Relaxed crystal structures

DySI (Pmmn), relaxed in rev-vdW-DF2:
{"group": "Pmmn", "origin": 2, "cell": {"a": 4.151, "b": 5.338, "c": 9.127}, "sites": [["Dy", "2a", 0.25, 0.25, 0.1215], ["S", "2b", 0.25, 0.75, 0.0732], ["I", "2b", 0.25, 0.75, 0.6366]]}

DyI3 (R-3), relaxed in rev-vdW-DF2:
{"group": "R-3", "cell": {"a": 7.456, "c": 20.739}, "sites": [["Dy", "6c", 0, 0, 0.1664], ["I", "18f", 0.3341, 0.327, 0.082]]}

DyAgS2 (R-3m), relaxed in rev-vdW-DF2:
{"group": "R-3m", "cell": {"a": 4.005, "c": 18.153}, "sites": [["Ag", "3a", 0, 0, 0], ["Dy", "3b", 0, 0, 0.5], ["S", "6c", 0, 0, 0.2477]]}

DyCuS2 (R-3m), relaxed in rev-vdW-DF2:
{"group": "R-3m", "cell": {"a": 3.895, "c": 17.142}, "sites": [["Cu", "3a", 0, 0, 0], ["Dy", "3b", 0, 0, 0.5], ["S", "6c", 0, 0, 0.256]]}

DyI3 (P-31m), relaxed in rev-vdW-DF2:
{"group": "P-31m", "cell": {"a": 7.445, "c": 6.936}, "sites": [["Dy", "2c", "1/3", "2/3", 0], ["I", "6k", 0.3386, 0, 0.2527]]}

DyI3 (C2/m), relaxed in rev-vdW-DF2:
{"group": "C2/m", "cell": {"a": 7.464, "b": 12.917, "c": 7.41, "beta": 109.6}, "sites": [["Dy", "4g", 0, 0.1666, 0], ["I", "4i", 0.242, 0, 0.2541], ["I", "8j", 0.2532, 0.3301, 0.2503]]}

KDyS2 (R-3m), relaxed in rev-vdW-DF2:
{"group": "R-3m", "cell": {"a": 4.015, "c": 21.8}, "sites": [["K", "3a", 0, 0, 0], ["Dy", "3b", 0, 0, 0.5], ["S", "6c", 0, 0, 0.2349]]}

DyI3 (Cmcm), relaxed in rev-vdW-DF2:
{"group": "Cmcm", "cell": {"a": 4.139, "b": 13.994, "c": 9.856}, "sites": [["Dy", "4c", 0, 0.2428, 0.25], ["I", "4c", 0, 0.5834, 0.25], ["I", "8f", 0, 0.1467, 0.5673]]}

DyI3 (P63/mcm), relaxed in rev-vdW-DF2:
{"group": "P6_3/mcm", "cell": {"a": 7.307, "c": 7.451}, "sites": [["Dy", "2b", 0, 0, 0], ["I", "6g", 0.3274, 0, 0.25]]}
